Relaxed structures: I4/mcm Mo5Ge3(101) on P63/mmc Ru(0001)

1 cell of Mo5Ge3(101) on 8 of Ru(0001), with [1-1-1] along [5-4-10]; the film is strained by −1.9% and −4.9% in the plane and +3.5% along its normal. The learned potential PET-MAD placed the film on the substrate, for up to three pairs of terminations. DFT then relaxed up to 6 Å on each side of the interface, with the rest of the substrate held and the rest of the film rigid, and the same atoms of each slab alone.

The interface (18 Ge, 30 Mo and 48 Ru atoms), relaxed in r2SCAN+rVV10:
96
Lattice="-1.3496 7.0126 0 -6.7479 -2.3375 0 0 0 38.4" pbc="T T F"
Ru -6.747 -0.78 6.874
Ru -4.048 -0.78 6.874
Ru -5.397 1.557 6.874
Ru -2.698 1.557 6.874
Ru -6.747 3.895 6.874
Ru -4.048 3.895 6.874
Ru -1.349 3.895 6.874
Ru -2.698 6.232 6.874
Ru -5.398 -1.558 8.927
Ru -6.748 0.779 8.927
Ru -4.049 0.779 8.927
Ru -1.349 0.779 8.927
Ru -5.398 3.117 8.927
Ru -2.699 3.117 8.927
Ru -4.049 5.455 8.927
Ru -1.349 5.455 8.927
Ru -6.749 -0.78 11.078
Ru -4.049 -0.78 11.078
Ru -5.399 1.557 11.078
Ru -2.7 1.557 11.078
Ru -6.749 3.895 11.078
Ru -4.049 3.895 11.078
Ru -1.35 3.895 11.078
Ru -2.7 6.232 11.078
Ru -5.399 -1.556 13.197
Ru -6.746 0.783 13.221
Ru -4.053 0.776 13.21
Ru -1.355 0.776 13.208
Ru -5.407 3.111 13.208
Ru -2.703 3.111 13.197
Ru -4.053 5.458 13.21
Ru -1.353 5.452 13.199
Ru -6.739 -0.795 15.304
Ru -2.696 1.544 15.342
Ru -5.383 1.566 15.345
Ru -6.764 3.896 15.311
Ru -4.047 3.884 15.301
Ru -1.366 3.908 15.326
Ru -2.696 6.222 15.328
Ru -4.056 -0.78 15.353
Ru -5.443 -1.566 17.41
Ru -6.75 0.763 17.381
Ru -4.043 0.773 17.426
Ru -1.321 0.796 17.444
Ru -2.736 3.121 17.402
Ru -5.39 3.153 17.405
Ru -4.054 5.411 17.427
Ru -1.355 5.495 17.473
Ge -5.545 1.704 19.439
Ge -4.085 -1.204 19.494
Mo -1.359 4.01 19.523
Ge -2.415 1.692 19.583
Mo -2.899 6.301 19.611
Mo -6.605 -0.644 19.799
Mo -3.967 3.714 19.893
Mo -6.937 3.877 20.433
Mo -3.985 0.701 21.358
Ge -2.116 5.07 21.792
Mo -1.247 0.549 21.914
Ge -5.233 2.791 21.997
Mo -7.054 1.02 22.067
Mo -4.574 5.304 22.188
Ge -5.603 -1.011 22.362
Mo -2.739 2.807 22.819
Mo -7.124 3.756 23.594
Ge -3.003 0.476 23.893
Mo -5.323 1.203 24.284
Mo -0.639 1.393 24.288
Ge -4.672 3.717 24.307
Mo -2.841 5.577 24.416
Ge -1.036 3.889 24.713
Mo -4.583 -1.151 25.097
Mo -2.923 2.535 25.827
Ge -7.822 4.511 26.209
Mo -6.011 2.85 26.503
Mo -6.861 0.001 26.605
Ge -4.162 4.672 26.604
Mo -2.161 0.16 26.662
Ge -4.497 0.923 26.995
Mo -1.708 4.636 27.387
Mo -4.709 -1.372 28.055
Ge -1.94 2.331 28.477
Mo -4.276 3.107 28.718
Ge -3.58 5.696 28.876
Mo -0.393 0.439 29.042
Mo -6.279 0.88 28.96
Ge -6.721 3.404 29.08
Mo -3.552 0.704 29.669
Mo -1.904 4.47 30.351
Mo -4.965 4.744 30.766
Mo -0.991 1.933 31.05
Mo -5.901 2.053 31.113
Ge -5.204 -0.36 31.423
Mo -7.519 4.273 31.425
Ge -3.464 2.734 31.475
Ge -1.976 -0.468 31.588

The strained slab of I4/mcm Mo5Ge3(101) alone (18 Ge and 30 Mo atoms), relaxed in r2SCAN+rVV10:
48
Lattice="-1.3496 7.0126 0 -6.7479 -2.3375 0 0 0 25.6" pbc="T T F"
Ge -5.567 1.837 6.72
Ge -2.273 1.791 6.742
Mo -1.388 4.245 6.724
Ge -4.058 -1.297 6.755
Mo -2.971 6.356 7.032
Mo -6.503 -0.539 7.234
Mo -3.897 3.681 7.473
Mo -6.928 3.907 7.859
Mo -3.921 0.75 8.623
Ge -2.124 5.028 9.106
Mo -1.236 0.54 9.216
Mo -7.094 0.969 9.253
Ge -5.265 2.736 9.386
Mo -4.574 5.294 9.516
Ge -5.564 -0.955 9.735
Mo -2.745 2.792 10.205
Mo -7.136 3.767 10.924
Ge -2.983 0.457 11.208
Mo -5.317 1.191 11.589
Mo -0.634 1.393 11.635
Ge -4.667 3.72 11.653
Mo -2.807 5.574 11.769
Ge -1.017 3.885 12.049
Mo -4.564 -1.156 12.433
Mo -2.904 2.53 13.163
Ge -7.802 4.506 13.544
Mo -5.991 2.845 13.839
Mo -6.842 -0.004 13.941
Ge -4.142 4.668 13.94
Mo -2.142 0.155 13.997
Ge -4.478 0.918 14.331
Mo -1.689 4.631 14.723
Mo -4.69 -1.377 15.391
Ge -1.921 2.327 15.813
Mo -4.257 3.102 16.054
Ge -3.561 5.692 16.212
Mo -6.259 0.876 16.296
Mo -0.374 0.435 16.378
Ge -6.701 3.399 16.416
Mo -3.533 0.7 17.005
Mo -1.885 4.466 17.687
Mo -4.946 4.74 18.102
Mo -0.972 1.929 18.386
Mo -5.882 2.048 18.449
Ge -5.184 -0.364 18.759
Ge -3.445 2.729 18.811
Mo -7.499 4.269 18.761
Ge -1.957 -0.472 18.924

The interface (18 Ge, 30 Mo and 48 Ru atoms), relaxed in r2SCAN+rVV10:
96
Lattice="-1.3496 7.0126 0 -6.7479 -2.3375 0 0 0 38.4" pbc="T T F"
Ru -6.747 -0.78 6.578
Ru -4.048 -0.78 6.578
Ru -5.397 1.557 6.578
Ru -2.698 1.557 6.578
Ru -6.747 3.895 6.578
Ru -4.048 3.895 6.578
Ru -1.349 3.895 6.578
Ru -2.698 6.232 6.578
Ru -5.398 -1.558 8.63
Ru -6.748 0.779 8.63
Ru -4.049 0.779 8.63
Ru -1.349 0.779 8.63
Ru -5.398 3.117 8.63
Ru -2.699 3.117 8.63
Ru -4.049 5.455 8.63
Ru -1.349 5.455 8.63
Ru -6.749 -0.78 10.782
Ru -4.049 -0.78 10.782
Ru -5.399 1.557 10.782
Ru -2.7 1.557 10.782
Ru -6.749 3.895 10.782
Ru -4.049 3.895 10.782
Ru -1.35 3.895 10.782
Ru -2.7 6.232 10.782
Ru -5.4 -1.549 12.926
Ru -6.743 0.782 12.904
Ru -4.058 0.786 12.918
Ru -1.341 0.78 12.889
Ru -5.401 3.112 12.898
Ru -2.699 3.124 12.916
Ru -4.048 5.459 12.899
Ru -1.356 5.453 12.923
Ru -4.026 -0.774 15.047
Ru -2.683 1.554 14.993
Ru -6.735 3.875 15.006
Ru -4.066 3.911 15.003
Ru -2.721 6.231 15.019
Ru -6.745 -0.762 15.073
Ru -5.408 1.558 15.055
Ru -1.331 3.901 15.057
Ru -2.734 3.122 17.04
Ru -5.375 -1.615 17.082
Ru -1.374 0.751 17.093
Ru -4.015 0.859 17.136
Ru -5.376 3.138 17.123
Ru -1.351 5.502 17.124
Ru -6.732 0.799 17.196
Ru -4.012 5.441 17.193
Ge -6.711 -1.11 19.109
Ge -1.821 4.126 19.116
Mo -4.225 -0.601 19.174
Mo -2.414 1.7 19.39
Ge -4.895 2.02 19.401
Mo -6.708 3.74 19.457
Mo -2.968 6.307 19.839
Mo -6.684 0.811 20.852
Ge -4.801 5 21.109
Mo -3.905 0.521 21.487
Mo -3.033 3.343 21.51
Ge -1.255 5.181 21.508
Mo -5.893 -1.681 21.67
Ge -1.499 1.395 21.966
Mo -5.456 2.841 22.294
Mo -3.102 6.111 23.08
Ge -5.711 0.497 23.411
Mo -1.288 3.559 23.749
Mo -3.357 1.416 23.814
Ge -7.378 3.737 23.803
Mo -4.173 -1.43 23.889
Ge -3.732 3.91 24.217
Mo -0.54 1.184 24.588
Mo -5.628 2.533 25.318
Ge -2.428 -0.166 25.7
Mo -1.967 5.185 25.994
Mo -2.817 2.336 26.096
Ge -6.866 4.67 26.096
Mo -4.859 0.167 26.2
Ge -7.213 0.913 26.486
Mo -4.411 4.641 26.854
Mo -0.668 0.939 27.511
Ge -4.652 2.333 27.939
Mo -6.995 3.118 28.202
Ge -4.956 -1.362 28.445
Mo -3.11 0.396 28.466
Mo -2.211 3.21 28.498
Ge -2.678 5.72 28.601
Mo -6.248 0.675 29.171
Mo -4.578 4.394 29.805
Mo -7.752 4.745 30.346
Mo -3.937 1.892 30.496
Mo -1.599 4.503 30.635
Ge -1.409 1.958 30.828
Mo -2.349 -0.422 30.891
Ge -6.072 3.071 31.47
Mo -5.9 0.576 31.573
Ge -4.428 -1.441 31.867

The strained slab of I4/mcm Mo5Ge3(101) alone (18 Ge and 30 Mo atoms), relaxed in r2SCAN+rVV10:
48
Lattice="-1.3496 7.0126 0 -6.7479 -2.3375 0 0 0 26.88" pbc="T T F"
Ge -6.832 -1.19 6.794
Ge -1.881 4.201 7.207
Mo -4.515 -0.296 7.473
Ge -4.835 2.34 7.514
Mo -2.386 1.727 7.597
Mo -6.845 3.84 7.744
Mo -2.812 6.479 8.295
Mo -6.588 0.789 8.76
Ge -4.775 4.979 8.873
Mo -3.902 0.534 9.624
Mo -3.062 3.356 9.658
Ge -1.233 5.07 9.691
Mo -5.857 -1.681 9.771
Ge -1.433 1.481 10.102
Mo -5.444 2.911 10.363
Mo -3.105 6.164 11.192
Ge -5.686 0.572 11.543
Mo -3.322 1.462 11.948
Mo -1.271 3.596 11.904
Ge -7.362 3.784 11.932
Mo -4.167 -1.375 12.012
Ge -3.736 3.957 12.341
Mo -0.527 1.232 12.72
Mo -5.614 2.58 13.45
Ge -2.415 -0.119 13.832
Mo -1.954 5.233 14.126
Mo -2.804 2.384 14.228
Ge -6.853 4.718 14.228
Mo -4.847 0.215 14.332
Ge -7.2 0.961 14.618
Mo -4.398 4.689 14.986
Mo -0.655 0.987 15.643
Ge -4.639 2.38 16.071
Mo -6.982 3.166 16.334
Ge -4.943 -1.314 16.577
Mo -3.097 0.443 16.598
Mo -2.198 3.258 16.631
Ge -2.665 5.768 16.733
Mo -6.235 0.723 17.303
Mo -4.565 4.442 17.936
Mo -7.739 4.793 18.478
Mo -3.924 1.94 18.628
Mo -1.586 4.551 18.767
Mo -2.336 -0.374 19.023
Ge -1.396 2.006 18.959
Ge -6.059 3.119 19.602
Mo -5.887 0.623 19.705
Ge -4.415 -1.393 19.999

The interface (18 Ge, 30 Mo and 48 Ru atoms), relaxed in r2SCAN+rVV10:
96
Lattice="-1.3496 7.0126 0 -6.7479 -2.3375 0 0 0 38.4" pbc="T T F"
Ru -6.747 -0.78 6.617
Ru -4.048 -0.78 6.617
Ru -5.397 1.557 6.617
Ru -2.698 1.557 6.617
Ru -6.747 3.895 6.617
Ru -4.048 3.895 6.617
Ru -1.349 3.895 6.617
Ru -2.698 6.232 6.617
Ru -5.398 -1.558 8.669
Ru -6.748 0.779 8.669
Ru -4.049 0.779 8.669
Ru -1.349 0.779 8.669
Ru -5.398 3.117 8.669
Ru -2.699 3.117 8.669
Ru -4.049 5.455 8.669
Ru -1.349 5.455 8.669
Ru -6.749 -0.78 10.821
Ru -4.049 -0.78 10.821
Ru -5.399 1.557 10.821
Ru -2.7 1.557 10.821
Ru -6.749 3.895 10.821
Ru -4.049 3.895 10.821
Ru -1.35 3.895 10.821
Ru -2.7 6.232 10.821
Ru -5.388 -1.548 12.942
Ru -6.748 0.784 12.944
Ru -4.04 0.765 12.947
Ru -2.719 3.105 12.94
Ru -1.368 5.469 12.918
Ru -1.356 0.787 12.956
Ru -5.395 3.121 12.95
Ru -4.057 5.452 12.975
Ru -6.737 -0.782 15.049
Ru -5.344 1.563 15.036
Ru -6.761 3.897 15.021
Ru -1.393 3.909 14.976
Ru -4.008 -0.762 15.134
Ru -2.723 1.527 15.137
Ru -4.057 3.909 15.096
Ru -2.721 6.241 15.088
Ru -6.768 0.902 16.976
Ru -5.292 -1.609 17.117
Ru -5.47 3.094 17.146
Ru -2.637 3.09 17.131
Ru -1.306 5.41 17.086
Ru -1.387 0.747 17.192
Ru -4.019 0.763 17.597
Ru -4.025 5.431 17.593
Mo -6.516 -0.233 19.005
Ge -1.399 6.652 19.204
Mo -4.203 3.229 19.263
Ge -1.792 3.319 19.611
Mo -5.763 5.434 19.687
Mo -2.289 0.688 19.762
Mo -6.616 2.59 20.078
Ge -4.709 0.982 20.38
Mo -3.009 5.33 20.712
Mo -6.698 -0.342 21.578
Ge -4.892 3.903 21.767
Mo -3.034 2.281 22.122
Ge -1.252 4.107 22.149
Mo -3.906 -0.642 22.158
Mo -7.292 4.281 22.345
Ge -1.567 0.303 22.554
Mo -5.491 1.738 22.968
Mo -3.131 5.026 23.765
Ge -5.716 -0.576 24.098
Mo -1.325 2.489 24.37
Mo -3.366 0.322 24.473
Ge -7.414 2.66 24.476
Mo -5.566 4.487 24.581
Ge -3.754 2.826 24.873
Mo -0.553 0.123 25.257
Mo -5.641 1.471 25.987
Ge -3.792 5.785 26.368
Mo -1.99 4.101 26.645
Mo -2.849 1.269 26.735
Ge -6.891 3.597 26.749
Mo -4.881 -0.91 26.803
Ge -0.472 2.159 27.14
Mo -4.412 3.581 27.543
Mo -0.715 -0.156 28.253
Ge -4.722 1.244 28.581
Mo -7.055 2.039 28.905
Mo -2.273 2.213 29.021
Ge -6.328 4.643 28.982
Mo -3.153 -0.639 29.056
Ge -2.733 4.781 29.735
Mo -6.292 -0.376 29.931
Mo -4.676 3.279 30.371
Mo -7.466 3.6 30.93
Ge -1.369 0.45 31.033
Mo -3.844 0.968 31.108
Mo -1.706 3.035 31.227
Ge -5.693 5.484 31.501
Ge -6.178 1.625 31.839

The strained slab of I4/mcm Mo5Ge3(101) alone (18 Ge and 30 Mo atoms), relaxed in r2SCAN+rVV10:
48
Lattice="-1.3496 7.0126 0 -6.7479 -2.3375 0 0 0 26.88" pbc="T T F"
Ge -1.808 4.331 6.654
Mo -0.516 2.212 7.186
Ge -1.512 6.736 7.232
Ge -4.903 0.764 7.773
Mo -3.733 3.086 7.767
Mo -5.916 5.271 8.025
Mo -2.374 0.889 8.261
Mo -6.551 2.695 8.304
Mo -2.974 5.299 8.927
Mo -6.689 -0.293 9.569
Ge -4.861 3.952 10.009
Mo -3.972 -0.552 10.242
Ge -1.228 4.069 10.248
Mo -3.072 2.29 10.396
Mo -7.271 4.24 10.517
Ge -1.525 0.338 10.753
Mo -5.479 1.756 11.153
Mo -3.112 5.057 11.912
Ge -5.713 -0.572 12.221
Mo -1.311 2.504 12.535
Mo -3.352 0.337 12.639
Ge -7.4 2.675 12.641
Mo -5.552 4.502 12.746
Ge -3.74 2.841 13.038
Mo -0.539 0.138 13.422
Mo -5.627 1.486 14.152
Ge -3.778 5.8 14.534
Mo -1.976 4.115 14.81
Mo -2.835 1.284 14.9
Ge -6.877 3.612 14.915
Mo -4.867 -0.895 14.968
Ge -0.458 2.174 15.305
Mo -4.398 3.596 15.708
Mo -0.701 -0.141 16.419
Ge -4.707 1.259 16.746
Mo -7.041 2.054 17.071
Ge -6.314 4.658 17.148
Mo -3.139 -0.624 17.221
Mo -2.259 2.228 17.186
Ge -2.719 4.796 17.9
Mo -6.278 -0.361 18.096
Mo -4.662 3.294 18.536
Mo -7.452 3.615 19.096
Ge -1.355 0.465 19.199
Mo -3.829 0.983 19.273
Mo -1.692 3.05 19.392
Ge -5.679 5.499 19.666
Ge -6.164 1.64 20.004
